Relaxed structures: Pm-3n Mo3Ge(111) on P63/mmc Zr2N2S(0001)

1 cell of Mo3Ge(111) on 4 of Zr2N2S(0001), with [01-1] along [11-20]; the film is strained by +3.6% and +3.6% in the plane and −2.6% along its normal. The learned potential PET-MAD placed the film on the substrate, for up to three pairs of terminations. DFT then relaxed up to 6 Å on each side of the interface, with the rest of the substrate held and the rest of the film rigid, and the same atoms of each slab alone.

The interface (9 Ge, 27 Mo, 32 N, 16 S and 32 Zr atoms), relaxed in r2SCAN+rVV10:
116
Lattice="7.2234 0 0 -3.6117 6.2557 0 0 0 51.2" pbc="T T F"
N 1.808 1.052 6.852
N 5.42 1.052 6.852
N 0.002 4.18 6.852
N 3.614 4.18 6.852
Zr 0.002 2.092 7.391
Zr 3.614 2.092 7.391
Zr -1.804 5.22 7.391
Zr 1.808 5.22 7.391
S 0 0.002 9.264
S 3.612 0.002 9.264
S -1.806 3.13 9.264
S 1.806 3.13 9.264
Zr -0.003 2.085 11.161
Zr 3.609 2.085 11.161
Zr -1.809 5.213 11.161
Zr 1.803 5.213 11.161
N 1.806 1.043 11.596
N 5.418 1.043 11.596
N 0 4.17 11.596
N 3.612 4.17 11.596
N 0 2.085 13.337
N 3.612 2.085 13.337
N -1.806 5.213 13.337
N 1.806 5.213 13.337
Zr 1.806 1.043 13.782
Zr 5.418 1.043 13.782
Zr 0 4.17 13.782
Zr 3.612 4.17 13.782
S 0 0 15.677
S 3.612 0 15.677
S -1.806 3.128 15.677
S 1.806 3.128 15.677
Zr 1.806 1.043 17.572
Zr 5.418 1.043 17.572
Zr 0 4.17 17.572
Zr 3.612 4.17 17.572
N 0 2.085 18.017
N 3.612 2.085 18.017
N -1.806 5.213 18.017
N 1.806 5.213 18.017
N 1.806 1.043 19.758
N 5.418 1.043 19.758
N 0 4.17 19.758
N 3.612 4.17 19.758
Zr 0 2.085 20.203
Zr 3.612 2.085 20.203
Zr -1.806 5.213 20.203
Zr 1.806 5.213 20.203
S 0 0 22.098
S 3.612 0 22.098
S -1.806 3.128 22.098
S 1.806 3.128 22.098
Zr 0 2.085 23.993
Zr 3.612 2.085 23.993
Zr -1.806 5.213 23.993
Zr 1.806 5.213 23.993
N 1.806 1.043 24.438
N 5.418 1.043 24.438
N 0 4.17 24.438
N 3.612 4.17 24.438
N -0.001 2.088 26.18
N 3.615 2.084 26.18
N -1.809 5.211 26.18
N 1.806 5.213 26.176
Zr 1.806 1.042 26.606
Zr 5.422 1.044 26.619
Zr -0.003 4.173 26.618
Zr 3.611 4.166 26.619
S 7.216 0.001 28.505
S 1.811 3.131 28.504
S 0.001 6.247 28.505
S 5.418 3.126 28.562
Zr 1.806 1.041 30.255
Zr 3.508 4.083 30.449
Zr 5.542 0.993 30.454
Zr -0.022 4.299 30.451
N 1.806 5.21 30.783
N 3.697 1.921 30.889
N 0.1 2.238 30.888
N -1.991 5.219 30.888
Mo 3.343 1.518 32.825
Mo 0.618 2.14 32.826
Mo -2.163 5.721 32.822
Ge -1.804 3.126 33.556
Mo 6.397 0.421 34.106
Mo 2.59 3.642 34.107
Mo 0.052 5.329 34.109
Ge 1.802 1.042 35.004
Mo 4.554 1.544 35.529
Mo 0 3.173 35.531
Mo 4.481 4.665 35.53
Ge 1.809 5.212 36.2
Mo -0.037 1.047 36.932
Mo 2.733 2.633 36.928
Mo -0.885 5.699 36.934
Ge 5.417 3.127 37.614
Mo 4.515 0.521 38.283
Mo 0.903 3.651 38.284
Mo 3.615 5.211 38.284
Ge 1.808 1.043 38.976
Mo -0.883 1.549 39.666
Mo 3.59 3.117 39.667
Mo -0.898 4.716 39.667
Ge 1.806 5.216 40.405
Mo 3.602 1.059 41.067
Mo 0.895 2.589 41.066
Mo -2.688 5.737 41.064
Ge -1.805 3.13 41.602
Mo 6.292 0.605 42.474
Mo 2.793 3.639 42.476
Mo -0.056 5.144 42.476
Ge 1.807 1.043 43.137
Mo 4.491 1.686 43.612
Mo -0.078 3.038 43.612
Mo -2.592 4.658 43.613
Ge 1.804 5.214 44.347

The strained slab of Pm-3n Mo3Ge(111) alone (9 Ge and 27 Mo atoms), relaxed in r2SCAN+rVV10:
36
Lattice="7.2234 0 0 -3.6117 6.2557 0 0 0 25.6" pbc="T T F"
Mo 3.551 1.216 7.166
Mo 0.776 2.447 7.169
Mo -2.524 5.682 7.165
Ge 5.418 3.115 7.447
Mo 6.418 0.472 8.171
Mo 2.627 3.58 8.171
Mo -0.017 5.315 8.173
Ge 1.804 1.034 9.132
Mo 4.529 1.587 9.621
Mo -0.032 3.115 9.615
Mo -2.687 4.657 9.618
Ge 1.805 5.201 10.259
Mo -0.045 1.042 11.043
Mo 2.739 2.628 11.042
Mo -0.886 5.687 11.045
Ge 5.419 3.121 11.728
Mo 4.515 0.513 12.39
Mo 0.902 3.643 12.391
Mo 3.614 5.203 12.391
Ge 1.807 1.035 13.084
Mo -0.884 1.541 13.773
Mo 3.589 3.109 13.774
Mo -0.898 4.708 13.775
Ge 1.805 5.208 14.512
Mo 3.601 1.051 15.175
Mo 0.894 2.581 15.173
Mo -2.689 5.729 15.171
Ge 5.418 3.122 15.709
Mo 6.291 0.597 16.582
Mo 2.793 3.631 16.583
Mo -0.057 5.136 16.584
Ge 1.806 1.035 17.244
Mo 4.49 1.678 17.72
Mo -0.079 3.03 17.719
Mo -2.593 4.65 17.72
Ge 1.804 5.206 18.455

The interface (9 Ge, 27 Mo, 32 N, 16 S and 32 Zr atoms), relaxed in r2SCAN+rVV10:
116
Lattice="7.2234 0 0 -3.6117 6.2557 0 0 0 50.4" pbc="T T F"
N 1.808 1.052 6.8
N 5.42 1.052 6.8
N 0.002 4.18 6.8
N 3.614 4.18 6.8
Zr 0.002 2.092 7.339
Zr 3.614 2.092 7.339
Zr -1.804 5.22 7.339
Zr 1.808 5.22 7.339
S 0 0.002 9.212
S 3.612 0.002 9.212
S -1.806 3.13 9.212
S 1.806 3.13 9.212
Zr -0.003 2.085 11.108
Zr 3.609 2.085 11.108
Zr -1.809 5.213 11.108
Zr 1.803 5.213 11.108
N 1.806 1.043 11.543
N 5.418 1.043 11.543
N 0 4.17 11.543
N 3.612 4.17 11.543
N 0 2.085 13.285
N 3.612 2.085 13.285
N -1.806 5.213 13.285
N 1.806 5.213 13.285
Zr 1.806 1.043 13.73
Zr 5.418 1.043 13.73
Zr 0 4.17 13.73
Zr 3.612 4.17 13.73
S 0 0 15.625
S 3.612 0 15.625
S -1.806 3.128 15.625
S 1.806 3.128 15.625
Zr 1.806 1.043 17.52
Zr 5.418 1.043 17.52
Zr 0 4.17 17.52
Zr 3.612 4.17 17.52
N 0 2.085 17.964
N 3.612 2.085 17.964
N -1.806 5.213 17.964
N 1.806 5.213 17.964
N 1.806 1.043 19.706
N 5.418 1.043 19.706
N 0 4.17 19.706
N 3.612 4.17 19.706
Zr 0 2.085 20.151
Zr 3.612 2.085 20.151
Zr -1.806 5.213 20.151
Zr 1.806 5.213 20.151
S 0 0 22.046
S 3.612 0 22.046
S -1.806 3.128 22.046
S 1.806 3.128 22.046
Zr 0 2.085 23.94
Zr 3.612 2.085 23.94
Zr -1.806 5.213 23.94
Zr 1.806 5.213 23.94
N 1.806 1.043 24.385
N 5.418 1.043 24.385
N 0 4.17 24.385
N 3.612 4.17 24.385
N -0.013 2.09 26.137
N 3.62 2.094 26.137
N -1.805 5.201 26.136
N 1.805 5.214 26.127
Zr 5.414 1.034 26.545
Zr 0.01 4.171 26.545
Zr 3.607 4.178 26.545
Zr 1.806 1.042 26.566
S 0.031 0.024 28.467
S 3.574 0.014 28.467
S -1.806 3.128 28.538
S 1.811 3.088 28.467
Zr 5.299 1.089 30.298
Zr 0.018 4.044 30.299
Zr 3.712 4.249 30.297
Zr 1.805 1.043 30.428
N 1.806 5.213 30.629
N -0.038 1.925 30.89
N 3.49 2.197 30.889
N -1.649 5.261 30.892
Ge 1.806 5.213 32.514
Mo -0.675 2.024 32.802
Mo 3.893 2.698 32.803
Mo -1.423 4.658 32.802
Ge 1.806 1.043 33.599
Mo 4.627 0.621 34.244
Mo 0.756 3.7 34.24
Mo 3.642 5.061 34.243
Ge 5.416 3.126 35.066
Mo 0.007 1.01 35.603
Mo 2.674 2.616 35.602
Mo -0.879 5.754 35.601
Ge 1.807 5.212 36.275
Mo 4.495 1.557 37.019
Mo 0.014 3.115 37.02
Mo -2.707 4.707 37.021
Ge 1.807 1.041 37.682
Mo 6.321 0.521 38.375
Mo 2.708 3.646 38.376
Mo 0.001 5.214 38.376
Ge -1.805 3.127 39.068
Mo 3.652 1.041 39.75
Mo 0.883 2.64 39.749
Mo -2.73 5.7 39.748
Ge 1.808 5.213 40.498
Mo 6.318 1.564 41.168
Mo 3.617 3.13 41.168
Mo -0.903 4.686 41.167
Ge 1.808 1.041 41.607
Mo 4.426 0.517 42.547
Mo 0.95 3.577 42.547
Mo 3.653 5.29 42.549
Ge -1.802 3.127 43.257
Mo 0.158 1.205 43.623
Mo 2.778 2.392 43.619
Mo -1.122 5.769 43.621

The strained slab of Pm-3n Mo3Ge(111) alone (9 Ge and 27 Mo atoms), relaxed in r2SCAN+rVV10:
36
Lattice="7.2234 0 0 -3.6117 6.2557 0 0 0 25.6" pbc="T T F"
Ge 1.807 5.214 7.117
Mo -0.826 1.605 7.89
Mo 3.615 3.037 7.889
Mo -0.987 4.73 7.892
Ge 1.808 1.042 8.332
Mo 4.58 0.595 9.026
Mo 0.803 3.664 9.022
Mo 3.65 5.117 9.022
Ge 5.417 3.122 9.843
Mo 0.024 1.061 10.43
Mo 2.713 2.577 10.429
Mo -0.937 5.739 10.427
Ge 1.806 5.212 11.1
Mo 4.496 1.556 11.843
Mo 0.015 3.116 11.842
Mo -2.712 4.706 11.84
Ge 1.806 1.038 12.517
Mo 6.32 0.519 13.21
Mo 2.708 3.644 13.211
Mo 0 5.212 13.211
Ge 5.418 3.125 13.904
Mo 3.651 1.039 14.585
Mo 0.882 2.638 14.585
Mo -2.731 5.698 14.583
Ge 1.807 5.211 15.333
Mo 6.317 1.562 16.003
Mo 3.616 3.128 16.003
Mo -0.904 4.684 16.002
Ge 1.808 1.039 16.442
Mo 4.426 0.515 17.383
Mo 0.949 3.575 17.382
Mo 3.652 5.288 17.384
Ge -1.802 3.124 18.092
Mo 0.157 1.203 18.458
Mo 2.778 2.39 18.454
Mo -1.123 5.767 18.456
